Relaxed point defects in SnTa2O6 (C2/c)

Each is one defect in a periodic cell, named by the atoms that it adds and removes. Nearby atoms may have rearranged, and its site needn't be the most stable one. Unless it was free, the lattice is the bulk crystal's, which may come from another functional.

O in place of one Sn atom (O49Sn7Ta16, charge -3, atomic moments summing to 0.8 μB), loosely relaxed in r2SCAN:
72
Lattice="8.5167 2.4353 5.527 8.7473 2.4353 -5.5821 0.1153 9.7411 -5.5546" pbc="T T T"
O 7.513 11.678 -8.781
O 6.248 9.452 -7.928
O 10.128 12.497 -7.722
Sn 8.782 6.218 -7.18
Sn 8.744 11.08 -7.105
Ta 5.799 8.451 -6.435
O 3.909 9.399 -6.358
O 12.613 11.881 -6.338
O 7.482 7.599 -6.122
O 10.379 7.359 -5.971
O 11.235 9.677 -6.042
O 14.952 12.274 -5.151
O 6.188 5.071 -5.126
O 6.264 9.865 -5.13
O 1.413 9.296 -5.025
O 9.979 11.793 -4.977
Ta 11.455 6.125 -4.734
O 4.915 7.562 -4.714
O 13.545 9.991 -4.738
Ta 11.633 10.993 -4.667
Ta 2.997 8.515 -4.551
Sn 8.761 8.255 -4.391
O 9.564 6.25 -4.145
O 12.387 7.583 -3.673
Ta 14.323 8.488 -3.727
Ta 5.789 10.979 -3.663
Ta 14.436 13.378 -3.715
Ta 5.656 6.06 -3.639
O 3.892 9.988 -3.556
O 12.462 12.468 -3.595
O 3.763 5.119 -3.546
O 16.003 9.375 -3.427
O 7.27 6.958 -3.261
O 7.468 11.726 -3.322
O 11.195 9.933 -3.17
O 11.366 5.043 -3.122
O 2.503 7.469 -3.105
O 1.101 5.388 -2.645
O 6.178 4.623 -2.365
O 14.795 7.113 -2.387
O 6.192 9.48 -2.37
O 9.925 12.499 -2.21
Sn 8.817 5.916 -2.074
O 9.884 7.766 -2.125
O 13.504 9.387 -1.956
O 4.892 2.066 -1.923
Ta 11.62 3.59 -1.917
O 13.623 4.519 -1.936
O 4.776 6.929 -1.902
Ta 11.571 8.481 -1.856
Ta 2.964 1.123 -1.845
Ta 2.792 5.925 -1.778
Sn 8.72 11.106 -1.094
Ta 5.7 3.554 -0.9
Ta 14.382 6.027 -0.886
Ta 5.676 8.415 -0.938
O 3.884 4.501 -0.83
O 12.391 6.959 -0.839
O 16.025 5.279 -0.613
O 7.412 2.811 -0.505
O 7.327 7.586 -0.539
O 2.483 2.199 -0.377
O 11.168 4.577 -0.358
O 11.132 9.486 -0.351
O 6.123 4.991 0.437
O 9.866 6.781 0.453
O 4.825 2.669 0.835
O 13.487 5.144 0.814
Ta 11.523 6.04 0.866
Sn 8.541 8.206 1.052
Sn 8.564 3.505 1.382
O 11.056 5.046 2.406

Ta in place of one O atom (O47Sn8Ta17, charge +1), loosely relaxed in r2SCAN:
72
Lattice="8.5167 2.4353 5.527 8.7473 2.4353 -5.5821 0.1153 9.7411 -5.5546" pbc="T T T"
O 7.585 11.762 -8.885
O 6.329 9.558 -7.951
Sn 8.726 6.154 -6.963
Sn 8.807 11.02 -6.956
Ta 5.85 8.517 -6.481
O 12.55 11.83 -6.406
O 3.947 9.559 -6.298
O 7.49 7.704 -6.077
O 11.235 9.477 -5.917
O 14.897 12.354 -5.22
O 6.296 5.041 -5.131
O 1.607 9.588 -5.052
O 6.319 9.887 -5.12
O 10.005 11.793 -5.071
O 9.874 6.955 -5.01
Ta 11.583 6.31 -4.774
O 13.591 10.023 -4.759
O 4.939 7.56 -4.73
Ta 11.639 10.959 -4.682
Ta 3.085 8.265 -4.549
Sn 8.628 3.6 -4.114
Sn 8.623 8.474 -4.134
Ta 14.426 13.42 -3.76
Ta 14.422 8.544 -3.687
O 12.516 12.461 -3.662
O 3.819 5.219 -3.606
Ta 5.795 6.056 -3.649
O 12.474 7.64 -3.635
Ta 5.888 10.88 -3.575
O 11.27 4.98 -3.34
O 7.419 6.925 -3.275
O 16.079 9.362 -3.339
O 11.148 9.958 -3.185
O 2.427 7.577 -2.976
O 6.195 4.637 -2.362
O 14.833 7.142 -2.381
O 6.229 9.446 -2.375
O 9.96 7.639 -2.302
O 9.905 2.849 -2.22
O 1.304 5.207 -2.238
Ta 2.99 1.25 -2.028
O 4.9 2.152 -2.015
O 13.596 4.525 -1.95
O 4.877 6.984 -1.952
O 13.509 9.478 -1.991
Ta 11.642 3.52 -1.908
Ta 2.947 6.029 -1.862
Ta 11.587 8.501 -1.918
Sn 8.709 6.139 -1.381
Sn 8.724 11.138 -1.418
Ta 5.742 3.563 -0.879
Ta 14.381 6.033 -0.934
O 12.495 7.078 -0.859
Ta 5.726 8.403 -0.862
O 3.834 4.62 -0.792
O 2.362 2.511 -0.648
O 11.128 4.826 -0.59
O 7.407 2.793 -0.535
O 16.073 5.303 -0.514
O 7.393 7.643 -0.492
O 10.996 9.589 -0.505
O 6.124 4.975 0.458
O 9.869 6.974 0.459
O 4.748 2.574 0.707
Ta 3.157 1.144 0.826
O 13.482 5.175 0.767
Ta 11.541 6.156 0.767
Sn 8.617 3.619 1.312
Sn 8.584 8.435 1.372
O 11.057 5.065 2.201
O 7.349 2.198 2.258
O 9.846 2.858 3.221

Ta in place of one O atom (O47Sn8Ta17, charge +3), loosely relaxed in r2SCAN:
72
Lattice="8.5167 2.4353 5.527 8.7473 2.4353 -5.5821 0.1153 9.7411 -5.5546" pbc="T T T"
O 7.621 11.749 -8.967
O 6.347 9.562 -7.936
O 10.071 12.501 -7.904
Sn 9.047 10.663 -7.743
Sn 8.795 6.216 -6.925
Ta 5.851 8.483 -6.493
O 3.93 9.43 -6.375
O 12.538 11.867 -6.397
O 7.519 7.718 -6.046
O 11.256 9.531 -5.99
O 6.279 5.077 -5.178
O 6.294 9.975 -5.157
O 14.882 12.357 -5.184
O 1.336 9.302 -5.062
O 9.991 6.926 -5.035
Ta 8.013 11.167 -4.968
O 9.945 11.623 -4.851
O 13.597 10.019 -4.781
O 4.943 7.62 -4.743
Ta 3.041 8.52 -4.676
Ta 11.698 10.969 -4.651
Ta 11.657 6.097 -4.618
Sn 8.727 3.623 -4.248
Sn 8.755 8.342 -4.134
Ta 5.776 6.143 -3.71
Ta 14.39 8.558 -3.73
Ta 14.396 13.428 -3.736
O 3.862 5.203 -3.617
O 12.513 7.59 -3.617
O 3.838 9.998 -3.626
Ta 5.6 11.021 -3.58
O 12.5 12.487 -3.619
O 7.445 6.943 -3.304
O 16.045 9.375 -3.31
O 11.17 5.06 -3.154
O 11.257 9.913 -3.178
O 2.463 7.541 -3.146
O 14.902 7.028 -2.471
O 6.204 4.682 -2.398
O 6.253 9.611 -2.354
O 9.92 7.7 -2.328
O 1.327 5.239 -2.246
O 4.901 2.149 -1.955
O 4.896 7.029 -1.987
O 13.558 9.399 -1.965
O 13.483 4.57 -1.919
Ta 2.99 6.049 -1.87
Ta 11.61 8.46 -1.889
Ta 3.025 1.211 -1.845
Ta 11.56 3.61 -1.835
Sn 8.664 6.137 -1.39
Sn 8.767 11.059 -1.341
Ta 5.641 3.696 -0.936
Ta 14.362 6.08 -0.929
O 12.431 6.981 -0.856
Ta 5.73 8.504 -0.931
O 3.819 4.567 -0.814
O 7.299 2.695 -0.622
O 16.029 5.247 -0.626
O 7.408 7.708 -0.511
O 2.534 2.25 -0.358
O 11.076 4.635 -0.366
O 11.096 9.516 -0.42
O 6.206 5.059 0.393
O 9.876 6.909 0.475
O 13.478 5.186 0.806
O 4.838 2.77 0.864
Ta 11.553 6.115 0.895
Sn 8.564 8.33 1.315
Sn 8.443 3.94 1.941
O 11.096 5.095 2.387
O 9.803 2.925 3.374

Ta in place of one O atom (O47Sn8Ta17, charge +5), loosely relaxed in r2SCAN:
72
Lattice="8.5167 2.4353 5.527 8.7473 2.4353 -5.5821 0.1153 9.7411 -5.5546" pbc="T T T"
O 7.594 11.769 -8.971
O 6.321 9.583 -7.912
O 10.038 12.492 -7.882
Sn 9.033 10.616 -7.804
Sn 8.798 6.257 -6.899
Ta 5.836 8.444 -6.503
O 12.524 11.876 -6.398
O 3.963 9.442 -6.333
O 7.525 7.717 -6.057
O 11.213 9.549 -5.974
O 6.277 5.089 -5.172
O 14.884 12.353 -5.195
O 1.328 9.272 -5.061
O 6.43 10.044 -5.124
O 9.964 6.888 -5.049
Ta 8.051 11.162 -5.022
O 13.568 10.028 -4.765
O 9.891 11.648 -4.821
O 4.965 7.646 -4.736
Ta 3.005 8.448 -4.701
Ta 11.648 6.092 -4.616
Ta 11.748 10.933 -4.627
Sn 8.725 3.622 -4.257
Sn 8.776 8.34 -4.124
Ta 5.782 6.16 -3.689
Ta 14.422 8.522 -3.73
Ta 14.397 13.426 -3.749
O 3.851 5.185 -3.599
O 12.493 7.601 -3.627
O 3.822 9.998 -3.638
Ta 5.446 10.981 -3.557
O 12.484 12.473 -3.618
O 7.451 6.946 -3.307
O 16.075 9.349 -3.336
O 11.238 9.927 -3.157
O 11.204 5.046 -3.142
O 2.478 7.536 -3.133
O 14.839 7.066 -2.455
O 6.215 4.686 -2.403
O 6.242 9.588 -2.397
O 9.922 7.679 -2.336
O 1.329 5.251 -2.231
O 4.867 2.182 -1.983
O 13.528 4.557 -1.955
O 4.891 7.023 -1.981
O 13.56 9.422 -1.966
Ta 11.606 8.425 -1.922
Ta 3.078 1.191 -1.803
Ta 11.49 3.603 -1.791
Ta 2.985 6.054 -1.84
Sn 8.629 6.113 -1.415
Sn 8.739 11.065 -1.362
Ta 5.64 3.719 -0.937
Ta 14.382 6.105 -0.908
O 12.405 6.956 -0.854
Ta 5.729 8.513 -0.942
O 3.815 4.569 -0.796
O 7.328 2.757 -0.566
O 16.036 5.258 -0.633
O 7.397 7.7 -0.529
O 2.533 2.25 -0.362
O 11.106 9.48 -0.421
O 11.011 4.618 -0.332
O 6.203 5.081 0.363
O 9.865 6.873 0.493
O 4.841 2.749 0.847
O 13.455 5.176 0.785
Ta 11.572 6.147 0.887
Sn 8.552 8.331 1.276
Sn 8.887 4.161 1.938
O 10.963 5.022 2.329
O 9.844 2.905 3.388

Ta in place of one O atom (O47Sn8Ta17, charge +7), relaxed in r2SCAN:
72
Lattice="8.5167 2.4353 5.527 8.7473 2.4353 -5.5821 0.1153 9.7411 -5.5546" pbc="T T T"
O 7.63 11.66 -9.025
O 6.317 9.507 -7.951
Sn 9.051 10.511 -7.897
O 10.045 12.419 -7.908
Sn 9.114 6.003 -6.831
Ta 5.499 8.604 -6.556
O 3.855 9.456 -6.414
O 12.517 11.814 -6.414
O 11.21 9.474 -5.963
O 6.24 5.101 -5.225
O 6.448 9.866 -5.24
Ta 8.089 11.009 -5.181
O 14.849 12.319 -5.222
O 1.379 9.303 -5.054
O 10.032 6.888 -5.01
O 9.907 11.619 -4.966
O 4.984 7.653 -4.777
O 13.563 9.97 -4.764
Ta 11.779 10.885 -4.67
Ta 11.724 6.04 -4.585
Ta 2.963 8.422 -4.602
Sn 8.714 3.6 -4.204
Sn 8.951 8.342 -4.008
Ta 14.387 13.408 -3.781
Ta 5.811 6.158 -3.716
Ta 14.481 8.449 -3.734
O 3.838 5.208 -3.641
O 12.497 7.557 -3.621
O 3.833 9.95 -3.632
O 12.46 12.448 -3.643
Ta 5.506 10.916 -3.523
O 7.415 11.605 -3.535
O 7.487 6.947 -3.42
O 16.098 9.286 -3.327
O 11.185 9.884 -3.194
O 11.193 4.989 -3.144
O 2.356 7.507 -3.079
O 14.83 7.006 -2.479
O 6.21 4.662 -2.445
O 6.226 9.458 -2.435
O 9.92 7.697 -2.298
O 1.378 5.145 -2.229
O 4.856 2.138 -2.026
O 13.516 4.484 -1.969
O 4.879 6.981 -2.011
O 13.555 9.406 -1.974
Ta 2.961 1.287 -1.943
Ta 11.639 8.456 -1.917
Ta 11.475 3.551 -1.793
Ta 3.016 5.986 -1.81
Sn 8.628 6.103 -1.438
Sn 8.751 11.07 -1.377
Ta 5.665 3.66 -0.98
Ta 14.421 6.069 -0.924
O 12.394 6.904 -0.905
Ta 5.727 8.454 -0.936
O 3.846 4.521 -0.804
O 7.328 2.639 -0.685
O 16.06 5.253 -0.609
O 2.37 2.327 -0.477
O 7.403 7.656 -0.501
O 11.168 9.47 -0.394
O 10.945 4.534 -0.296
O 6.221 4.99 0.352
O 9.877 6.877 0.455
O 4.8 2.625 0.778
O 13.452 5.159 0.761
Ta 11.624 6.225 0.808
Sn 8.527 8.244 1.296
Sn 9.13 4.089 1.365
O 10.956 5.084 2.275
O 9.802 2.927 3.213

Ta in place of one O atom (O47Sn8Ta17, charge -1), loosely relaxed in r2SCAN:
72
Lattice="8.5167 2.4353 5.527 8.7473 2.4353 -5.5821 0.1153 9.7411 -5.5546" pbc="T T T"
O 7.579 11.762 -8.869
O 6.324 9.544 -7.967
Sn 8.746 6.147 -6.949
Sn 8.826 11.054 -6.947
Ta 5.863 8.54 -6.466
O 12.539 11.814 -6.424
O 3.943 9.519 -6.316
O 7.505 7.679 -6.073
O 11.247 9.472 -5.928
O 14.89 12.374 -5.222
O 6.304 5.049 -5.123
O 6.356 9.869 -5.138
O 9.869 6.962 -5.036
O 1.549 9.487 -5.046
O 9.992 11.779 -5.047
Ta 11.592 6.314 -4.759
O 13.602 10.039 -4.762
O 4.944 7.549 -4.734
Ta 11.642 10.967 -4.707
Ta 3.083 8.274 -4.558
Sn 8.592 8.475 -4.18
Sn 8.771 3.553 -4.046
O 12.498 7.671 -3.652
Ta 14.429 8.566 -3.674
O 12.513 12.461 -3.667
Ta 14.427 13.438 -3.75
O 3.816 5.225 -3.606
Ta 5.786 6.05 -3.644
Ta 5.738 10.87 -3.6
O 11.264 5.075 -3.309
O 7.41 6.933 -3.277
O 16.094 9.381 -3.346
O 11.169 9.966 -3.197
O 2.433 7.573 -2.981
O 6.189 4.626 -2.366
O 14.855 7.153 -2.393
O 6.155 9.44 -2.396
O 9.982 7.625 -2.317
O 9.842 2.884 -2.176
O 1.305 5.206 -2.244
Ta 2.994 1.231 -2.014
O 4.902 2.138 -1.983
Ta 11.731 3.519 -2.032
O 13.522 9.473 -1.995
O 13.592 4.559 -1.854
Ta 2.956 6.02 -1.886
O 4.884 6.974 -1.939
Ta 11.604 8.501 -1.93
Sn 8.662 11.127 -1.464
Sn 8.737 6.138 -1.379
Ta 5.732 3.581 -0.858
Ta 14.416 6.051 -0.927
O 12.501 7.081 -0.861
Ta 5.72 8.42 -0.864
O 3.831 4.618 -0.805
O 2.372 2.505 -0.648
O 11.116 4.824 -0.601
O 7.384 2.794 -0.507
O 16.087 5.296 -0.524
O 7.405 7.674 -0.51
O 11.011 9.552 -0.507
O 6.132 5.013 0.449
O 9.858 6.966 0.458
O 4.733 2.649 0.742
Ta 11.533 6.096 0.721
Ta 3.143 1.141 0.849
O 13.491 5.196 0.8
Sn 8.57 3.575 1.351
Sn 8.595 8.439 1.356
O 11.079 5.053 2.211
O 7.32 2.159 2.263
O 9.832 2.854 3.245

Ta in place of one O atom (O47Sn8Ta17, charge -3), loosely relaxed in r2SCAN:
72
Lattice="8.5167 2.4353 5.527 8.7473 2.4353 -5.5821 0.1153 9.7411 -5.5546" pbc="T T T"
Sn 9.214 10.755 -7.92
O 6.443 9.858 -7.663
Sn 8.665 6.474 -6.823
O 3.82 9.579 -6.589
O 12.524 11.876 -6.41
Ta 5.583 8.697 -6.091
O 7.621 8.134 -6.024
O 11.236 9.55 -5.986
Ta 7.491 10.381 -5.585
O 6.325 4.949 -5.127
O 14.876 12.281 -5.083
O 9.979 7.041 -4.998
O 1.315 9.295 -5.04
O 9.992 11.778 -5.049
Ta 3.337 8.606 -4.757
Ta 11.644 6.151 -4.665
O 13.557 10.004 -4.747
Ta 11.632 11.003 -4.681
O 4.984 7.388 -4.547
Sn 8.824 3.625 -4.35
Sn 8.779 8.436 -3.943
Ta 5.612 10.681 -3.895
O 7.474 11.504 -3.768
Ta 14.404 8.556 -3.671
O 12.476 12.492 -3.658
O 3.898 5.108 -3.553
Ta 5.875 5.979 -3.611
O 12.483 7.611 -3.647
O 3.649 10.143 -3.569
Ta 14.413 13.403 -3.607
O 7.474 2.104 -3.512
O 16.064 9.429 -3.365
O 7.551 6.843 -3.295
O 2.654 7.522 -3.157
O 11.136 9.933 -3.208
O 11.15 5.168 -3.148
O 14.841 7.079 -2.413
O 6.088 9.448 -2.392
O 9.929 2.926 -2.349
O 6.229 4.599 -2.272
O 1.312 5.29 -2.28
O 9.945 7.708 -2.272
O 4.746 2.215 -2.02
O 13.512 9.397 -2.009
Ta 2.826 1.285 -1.913
Ta 11.627 3.671 -1.869
O 13.487 4.558 -1.939
Ta 3.002 6.084 -1.894
O 4.953 6.92 -1.867
Ta 11.698 8.535 -1.878
Sn 8.733 6.125 -1.378
Sn 8.818 10.969 -1.242
Ta 14.378 5.981 -0.954
O 12.449 7.015 -0.851
Ta 5.702 8.462 -0.873
Ta 5.659 3.517 -0.814
O 3.769 4.564 -0.798
O 7.326 2.626 -0.668
O 16.057 5.197 -0.699
O 7.425 7.673 -0.542
O 11.113 9.563 -0.451
O 2.332 2.295 -0.403
O 11.053 4.709 -0.406
O 9.915 6.958 0.447
O 6.129 4.988 0.455
O 4.709 2.689 0.815
O 13.444 5.158 0.779
Ta 11.596 6.127 0.865
Sn 8.596 8.384 1.249
Sn 8.553 3.466 1.356
O 10.93 5.097 2.278
O 9.694 2.824 3.244

Ta in place of one O atom (O47Sn8Ta17, charge +2, atomic moments summing to 0.7 μB), loosely relaxed in r2SCAN:
72
Lattice="8.5167 2.4353 5.527 8.7473 2.4353 -5.5821 0.1153 9.7411 -5.5546" pbc="T T T"
O 7.623 11.745 -8.98
O 6.347 9.563 -7.928
O 10.083 12.505 -7.904
Sn 9.062 10.675 -7.734
Sn 8.803 6.223 -6.934
Ta 5.846 8.474 -6.489
O 3.94 9.438 -6.37
O 12.528 11.865 -6.387
O 7.518 7.71 -6.052
O 11.24 9.541 -5.991
O 6.273 5.076 -5.174
O 6.311 9.967 -5.165
O 14.874 12.344 -5.172
O 9.998 6.93 -5.042
O 1.356 9.323 -5.042
Ta 8 11.126 -4.962
O 13.581 10.013 -4.77
O 9.947 11.679 -4.844
O 4.961 7.626 -4.734
Ta 3.047 8.564 -4.659
Ta 11.669 10.988 -4.65
Ta 11.675 6.101 -4.621
Sn 8.737 3.61 -4.275
Sn 8.764 8.345 -4.138
Ta 5.775 6.138 -3.706
Ta 14.39 8.561 -3.736
Ta 14.398 13.427 -3.725
O 3.857 5.196 -3.619
O 12.512 7.598 -3.61
O 3.853 10.026 -3.615
Ta 5.697 11.052 -3.579
O 12.497 12.486 -3.615
O 7.45 6.938 -3.31
O 16.046 9.384 -3.316
O 11.17 5.071 -3.16
O 11.241 9.918 -3.177
O 2.479 7.545 -3.141
O 14.903 7.042 -2.461
O 6.203 4.682 -2.395
O 1.327 5.243 -2.253
O 9.915 7.709 -2.318
O 6.198 9.572 -2.341
O 4.896 2.144 -1.959
O 4.892 7.01 -1.977
O 13.555 9.402 -1.965
Ta 11.586 3.607 -1.862
O 13.49 4.583 -1.91
Ta 2.993 6.049 -1.866
Ta 11.607 8.476 -1.877
Ta 3.007 1.204 -1.845
Sn 8.665 6.13 -1.398
Sn 8.692 11.003 -1.416
Ta 5.662 3.67 -0.932
Ta 14.36 6.074 -0.928
O 12.432 6.99 -0.854
Ta 5.715 8.487 -0.915
O 3.819 4.575 -0.815
O 7.309 2.703 -0.651
O 16.035 5.254 -0.619
O 7.401 7.684 -0.513
O 2.52 2.258 -0.37
O 11.1 4.645 -0.389
O 11.124 9.529 -0.408
O 6.2 5.06 0.396
O 9.875 6.904 0.472
O 13.481 5.184 0.81
O 4.824 2.779 0.854
Ta 11.55 6.106 0.888
Sn 8.565 8.346 1.291
Sn 8.387 3.883 1.978
O 11.089 5.084 2.38
O 9.804 2.892 3.393

Ta in place of one O atom (O47Sn8Ta17, charge +4, atomic moments summing to 0.8 μB), loosely relaxed in r2SCAN:
72
Lattice="8.5167 2.4353 5.527 8.7473 2.4353 -5.5821 0.1153 9.7411 -5.5546" pbc="T T T"
O 7.616 11.753 -8.977
O 6.343 9.572 -7.927
O 10.06 12.501 -7.9
Sn 9.047 10.64 -7.78
Sn 8.806 6.258 -6.895
Ta 5.845 8.484 -6.493
O 3.942 9.439 -6.362
O 12.538 11.872 -6.402
O 7.525 7.739 -6.046
O 11.262 9.525 -5.983
O 6.287 5.087 -5.185
O 14.88 12.353 -5.184
O 6.355 10.027 -5.143
O 9.984 6.923 -5.038
O 1.336 9.293 -5.044
Ta 8.066 11.198 -5.01
O 9.944 11.61 -4.874
O 13.593 10.023 -4.778
O 4.957 7.637 -4.74
Ta 3.03 8.484 -4.697
Ta 11.653 6.092 -4.623
Ta 11.727 10.95 -4.645
Sn 8.729 3.631 -4.243
Sn 8.761 8.36 -4.122
Ta 5.782 6.151 -3.704
Ta 14.395 8.55 -3.736
Ta 14.395 13.429 -3.736
O 3.862 5.199 -3.618
O 12.514 7.591 -3.615
O 3.845 9.999 -3.635
Ta 5.519 10.994 -3.577
O 12.491 12.481 -3.62
O 7.449 6.95 -3.307
O 16.057 9.357 -3.321
O 11.186 5.052 -3.154
O 11.263 9.917 -3.17
O 2.47 7.546 -3.14
O 14.91 7.018 -2.48
O 6.209 4.685 -2.407
O 6.257 9.607 -2.37
O 9.926 7.695 -2.331
O 1.331 5.244 -2.244
O 4.886 2.155 -1.965
O 4.9 7.028 -1.988
O 13.572 9.406 -1.961
O 13.506 4.562 -1.948
Ta 2.996 6.05 -1.867
Ta 11.614 8.439 -1.902
Ta 3.011 1.204 -1.849
Ta 11.531 3.608 -1.814
Sn 8.657 6.128 -1.398
Sn 8.759 11.022 -1.296
Ta 5.636 3.698 -0.95
Ta 14.367 6.09 -0.911
O 12.429 6.972 -0.86
Ta 5.736 8.51 -0.939
O 3.819 4.566 -0.809
O 7.311 2.728 -0.629
O 16.031 5.249 -0.641
O 7.408 7.707 -0.515
O 2.527 2.248 -0.362
O 11.058 4.635 -0.357
O 11.098 9.505 -0.421
O 6.204 5.06 0.388
O 9.869 6.901 0.476
O 13.472 5.183 0.793
O 4.841 2.762 0.856
Ta 11.546 6.118 0.905
Sn 8.554 8.321 1.302
Sn 8.4 3.987 2.051
O 11.055 5.078 2.38
O 9.79 2.897 3.388

Ta in place of one O atom (O47Sn8Ta17, charge +6, atomic moments summing to 0.5 μB), loosely relaxed in r2SCAN:
72
Lattice="8.5167 2.4353 5.527 8.7473 2.4353 -5.5821 0.1153 9.7411 -5.5546" pbc="T T T"
O 7.647 11.666 -9.059
O 6.364 9.5 -7.952
Sn 9.099 10.543 -7.927
O 10.059 12.438 -7.936
Sn 8.524 6.575 -6.808
Ta 5.639 8.54 -6.555
O 3.955 9.413 -6.405
O 12.543 11.818 -6.434
O 11.263 9.464 -6.004
O 6.253 5.057 -5.217
O 6.474 9.94 -5.214
Ta 8.15 11.089 -5.153
O 14.885 12.28 -5.227
O 1.392 9.283 -5.052
O 10.019 6.906 -5.007
O 9.958 11.588 -5
O 5 7.63 -4.764
O 13.573 9.96 -4.805
Ta 11.659 6.025 -4.659
Ta 3.013 8.42 -4.655
Ta 11.762 10.888 -4.682
Sn 8.743 3.614 -4.264
Sn 8.894 8.346 -3.974
Ta 14.395 8.458 -3.797
Ta 14.408 13.389 -3.805
O 3.828 5.16 -3.651
Ta 5.799 6.119 -3.718
O 3.851 9.961 -3.652
O 12.523 7.536 -3.633
Ta 5.523 10.92 -3.581
O 12.5 12.416 -3.644
O 7.451 11.661 -3.5
O 7.474 6.909 -3.399
O 16.053 9.327 -3.408
O 11.201 4.995 -3.178
O 11.22 9.855 -3.215
O 2.399 7.507 -3.121
O 14.9 7.035 -2.48
O 6.21 4.639 -2.441
O 6.24 9.469 -2.449
O 9.926 7.662 -2.279
O 1.293 5.214 -2.235
O 4.895 2.104 -2.026
O 13.54 4.498 -2
O 4.875 6.962 -2.025
O 13.576 9.399 -1.985
Ta 3.001 1.223 -1.922
Ta 2.983 5.951 -1.863
Ta 11.644 8.413 -1.923
Ta 11.514 3.558 -1.839
Sn 8.65 6.026 -1.407
Sn 8.734 10.988 -1.302
Ta 5.653 3.63 -0.989
Ta 5.715 8.439 -0.984
Ta 14.398 6.059 -0.945
O 12.416 6.917 -0.886
O 3.827 4.491 -0.834
O 7.36 2.677 -0.693
O 16.056 5.245 -0.645
O 7.4 7.631 -0.559
O 2.515 2.187 -0.4
O 11.044 4.599 -0.388
O 11.164 9.469 -0.424
O 6.223 4.994 0.337
O 9.847 6.845 0.471
O 4.868 2.655 0.784
O 13.472 5.129 0.756
Ta 11.56 6.119 0.82
Sn 8.501 8.301 1.191
Sn 8.698 4.309 2.156
O 10.968 5.031 2.319
O 9.808 2.844 3.337

Ta in place of one O atom (O47Sn8Ta17, charge -2, atomic moments summing to 0.8 μB), loosely relaxed in r2SCAN:
72
Lattice="8.5167 2.4353 5.527 8.7473 2.4353 -5.5821 0.1153 9.7411 -5.5546" pbc="T T T"
Sn 9.225 10.767 -7.929
O 6.44 9.856 -7.68
Sn 8.677 6.462 -6.833
O 3.797 9.555 -6.549
O 12.519 11.879 -6.404
O 7.616 8.134 -6.051
Ta 5.635 8.719 -6.123
O 11.241 9.547 -5.988
Ta 7.517 10.365 -5.599
O 6.329 4.955 -5.122
O 14.869 12.29 -5.087
O 9.983 7.035 -4.998
O 1.329 9.292 -5.011
O 9.985 11.764 -5.048
O 13.555 10 -4.753
Ta 11.644 6.142 -4.659
Ta 3.29 8.595 -4.718
Ta 11.63 11.004 -4.672
O 4.992 7.393 -4.617
Sn 8.814 3.649 -4.352
Sn 8.807 8.421 -3.921
Ta 5.605 10.67 -3.894
O 7.465 11.479 -3.777
Ta 14.404 8.559 -3.676
O 3.892 5.127 -3.558
Ta 5.869 5.986 -3.623
O 12.486 7.601 -3.645
O 3.64 10.145 -3.561
O 12.475 12.484 -3.643
Ta 14.416 13.422 -3.619
O 7.484 2.104 -3.522
O 16.067 9.418 -3.367
O 7.542 6.844 -3.298
O 11.128 9.919 -3.214
O 11.152 5.168 -3.14
O 2.626 7.551 -3.141
O 14.842 7.079 -2.412
O 6.076 9.445 -2.388
O 9.926 2.938 -2.343
O 6.228 4.603 -2.293
O 1.319 5.299 -2.281
O 9.944 7.703 -2.261
O 4.75 2.214 -2.02
O 13.509 9.395 -2.022
Ta 2.841 1.282 -1.918
O 13.487 4.557 -1.935
Ta 3.009 6.072 -1.877
O 4.946 6.929 -1.89
Ta 11.703 8.531 -1.876
Ta 11.62 3.677 -1.847
Sn 8.727 6.125 -1.366
Sn 8.821 10.973 -1.245
Ta 14.381 5.982 -0.958
Ta 5.699 8.463 -0.864
Ta 5.666 3.534 -0.827
O 3.766 4.565 -0.803
O 12.453 7.01 -0.847
O 7.304 2.615 -0.671
O 16.065 5.202 -0.694
O 7.422 7.684 -0.536
O 2.342 2.284 -0.404
O 11.045 4.713 -0.391
O 11.133 9.566 -0.447
O 6.127 4.987 0.447
O 9.915 6.967 0.454
O 4.714 2.681 0.802
O 13.444 5.161 0.786
Ta 11.59 6.136 0.87
Sn 8.586 8.377 1.256
Sn 8.548 3.454 1.358
O 10.934 5.102 2.29
O 9.706 2.825 3.251

Ta in place of one Sn atom (O48Sn7Ta17, charge +3), loosely relaxed in r2SCAN:
72
Lattice="8.5167 2.4353 5.527 8.7473 2.4353 -5.5821 0.1153 9.7411 -5.5546" pbc="T T T"
O 7.607 11.732 -8.971
O 6.366 9.566 -7.978
Sn 8.755 6.199 -6.99
Sn 8.79 11.017 -6.784
Ta 5.863 8.511 -6.525
O 12.481 11.875 -6.472
O 3.911 9.447 -6.389
O 7.521 7.736 -6.097
O 11.21 9.526 -5.982
O 6.295 5.104 -5.175
O 6.261 9.962 -5.193
O 14.837 12.414 -5.248
O 9.97 6.92 -5.063
O 9.988 11.823 -5.104
O 1.319 9.273 -4.957
O 13.572 10.069 -4.79
Ta 11.649 6.154 -4.676
O 4.975 7.613 -4.719
Ta 11.642 10.943 -4.718
Ta 3.212 8.448 -4.633
Ta 8.727 3.062 -4.213
Sn 8.712 8.412 -4.19
Ta 14.407 8.578 -3.753
Ta 14.237 13.344 -3.77
Ta 5.752 10.991 -3.729
O 12.485 12.478 -3.669
O 3.864 5.179 -3.603
Ta 5.828 6.065 -3.641
O 12.489 7.636 -3.643
O 3.831 10.068 -3.633
O 16.072 9.364 -3.361
O 7.477 6.896 -3.32
O 11.184 5.129 -3.194
O 2.579 7.533 -3.156
O 11.169 9.963 -3.198
O 9.771 3.047 -2.509
O 6.272 4.592 -2.436
O 14.834 7.102 -2.424
O 6.181 9.554 -2.424
O 1.301 5.267 -2.277
O 9.957 7.704 -2.275
O 4.887 2.118 -1.96
O 13.499 4.575 -1.956
O 4.914 6.97 -1.96
O 13.542 9.457 -2.002
Ta 11.621 3.675 -1.913
Ta 2.968 6.022 -1.882
Ta 11.613 8.505 -1.915
Ta 2.945 1.214 -1.818
Sn 8.633 10.999 -1.643
Sn 8.695 6.196 -1.365
Ta 5.718 8.48 -0.956
Ta 5.714 3.602 -0.907
Ta 14.333 6.117 -0.946
O 12.494 7.005 -0.852
O 3.779 4.54 -0.85
O 7.388 7.73 -0.552
O 7.365 2.793 -0.508
O 11.129 4.678 -0.434
O 16.183 5.456 -0.372
O 11.126 9.551 -0.426
O 2.391 2.188 -0.33
O 6.128 5.073 0.361
O 9.897 6.934 0.487
O 4.811 2.743 0.802
O 13.497 5.189 0.797
Ta 11.55 6.132 0.897
Sn 8.606 3.64 1.374
Sn 8.604 8.459 1.358
O 7.296 2.1 2.279
O 11.076 5.07 2.363
O 9.831 2.809 3.251
